Relaxed surfaces of Al2O3 (Cmc21)

Miller indices refer to the conventional cell with roughly a = 9.4 Å, b = 5.5 Å, c = 5.0 Å. A slab's termination, or an adsorbate's site, needn't be the most stable one. Unless it was free, the lattice is the bulk crystal's, which may come from another functional.

A (110) slab (12 Al and 18 O atoms), relaxed in r2SCAN:
30
Lattice="4.9303 0 0 0 5.5656 0 0 0 26.7621" pbc="T T F"
O 3.968 4.244 7.026
O 2.139 1.235 7.588
Al 2.878 5.304 7.808
Al 0.011 4.092 8.417
O 1.741 4.049 8.513
Al 2.5 2.457 8.698
O 4.244 5.519 9.23
O 4.184 2.691 9.257
Al 4.902 1.315 10.087
O 1.696 1.745 10.224
O 4.175 1.393 11.726
Al 2.479 1.973 11.809
O 2.222 3.543 12.362
O 1.72 0.753 12.891
Al 0.021 1.088 13.319
Al 2.486 4.802 13.443
O 4.185 5.136 13.871
O 4.688 2.346 14.4
Al 0.013 3.916 14.953
O 1.71 4.496 15.036
O 4.162 4.144 16.538
Al 2.437 4.574 16.675
O 1.778 0.37 17.532
O 1.719 3.198 17.505
Al 0.035 3.432 18.064
O 4.206 1.84 18.249
Al 2.476 1.797 18.345
Al 0.413 0.586 18.955
O 4.605 4.654 19.174
O 1.503 1.645 19.736

A (010) slab (16 Al and 24 O atoms), relaxed in r2SCAN:
40
Lattice="4.9303 0 0 0 9.6709 0 0 0 23.622" pbc="T T F"
O 1.671 2.157 6.978
O 1.671 7.514 6.978
O 4.531 0 7.127
Al 0.164 1.553 7.372
Al 0.164 8.118 7.372
O 2.33 4.835 7.906
Al 2.448 3.177 8.123
Al 2.448 6.494 8.123
O 4.144 2.613 8.403
O 4.144 7.058 8.403
O 1.677 2.699 9.724
O 1.677 6.972 9.724
Al 4.914 3.212 9.938
Al 4.914 6.459 9.938
O 4.627 4.835 10.247
O 2.158 0 10.578
Al 2.443 1.63 10.922
Al 2.443 8.041 10.922
O 4.148 2.124 11.144
O 4.148 7.547 11.144
O 1.683 2.124 12.478
O 1.683 7.547 12.478
Al 4.908 1.63 12.7
Al 4.908 8.041 12.7
O 4.623 0 13.044
O 2.162 4.835 13.375
Al 2.448 3.212 13.684
Al 2.448 6.459 13.684
O 4.142 2.699 13.898
O 4.142 6.972 13.898
O 1.679 2.613 15.219
O 1.679 7.058 15.219
Al 4.913 3.177 15.499
Al 4.913 6.494 15.499
O 4.795 4.835 15.716
Al 2.629 1.553 16.25
Al 2.629 8.118 16.25
O 2.066 0 16.494
O 4.136 2.157 16.644
O 4.136 7.514 16.644

A (101) slab (20 Al and 30 O atoms), relaxed in r2SCAN with the first 20 atoms held:
50
Lattice="5.5114 0 0 0 10.8552 0 0 0 24.1815" pbc="T T F"
O 4.851 2.225 10.181
O 3.416 7.653 10.181
O 2.095 1.728 10.435
O 0.66 7.156 10.435
Al 0.885 3.032 10.633
Al 1.87 8.459 10.633
Al 3.641 1.62 11.352
Al 4.626 7.048 11.352
O 3.962 0.043 11.839
O 4.305 5.471 11.839
O 0.66 3.345 12.377
O 2.095 8.773 12.377
O 3.416 2.848 12.631
O 4.851 8.275 12.631
Al 4.626 4.151 12.829
Al 3.641 9.579 12.829
Al 1.87 2.74 13.549
Al 0.885 8.167 13.549
O 1.55 1.163 14.035
O 1.206 6.591 14.035
O 3.684 3.133 7.849
O 4.583 8.561 7.849
O 0.457 0.762 8.148
O 2.299 6.189 8.148
Al 4.51 1.789 8.503
Al 3.757 7.217 8.503
O 3.571 0.246 8.644
Al 3.175 4.591 8.582
O 4.696 5.674 8.644
Al 5.092 10.019 8.582
Al 1.896 0.45 9.22
Al 0.86 5.878 9.22
O 1.595 4.289 9.568
O 1.16 9.717 9.568
O 4.964 4.399 14.467
O 3.303 9.827 14.467
O 2.183 3.963 14.767
O 0.572 9.39 14.767
Al 1.116 5.379 15.292
Al 1.64 10.806 15.292
Al 3.767 4.363 15.789
Al 4.5 9.791 15.789
O 0.011 0.377 16.284
O 2.745 5.805 16.284
O 2.931 0.218 16.523
O 5.336 5.646 16.523
Al 4.169 1.382 16.685
Al 4.098 6.81 16.685
O 4.011 3.02 16.827
O 4.256 8.448 16.827
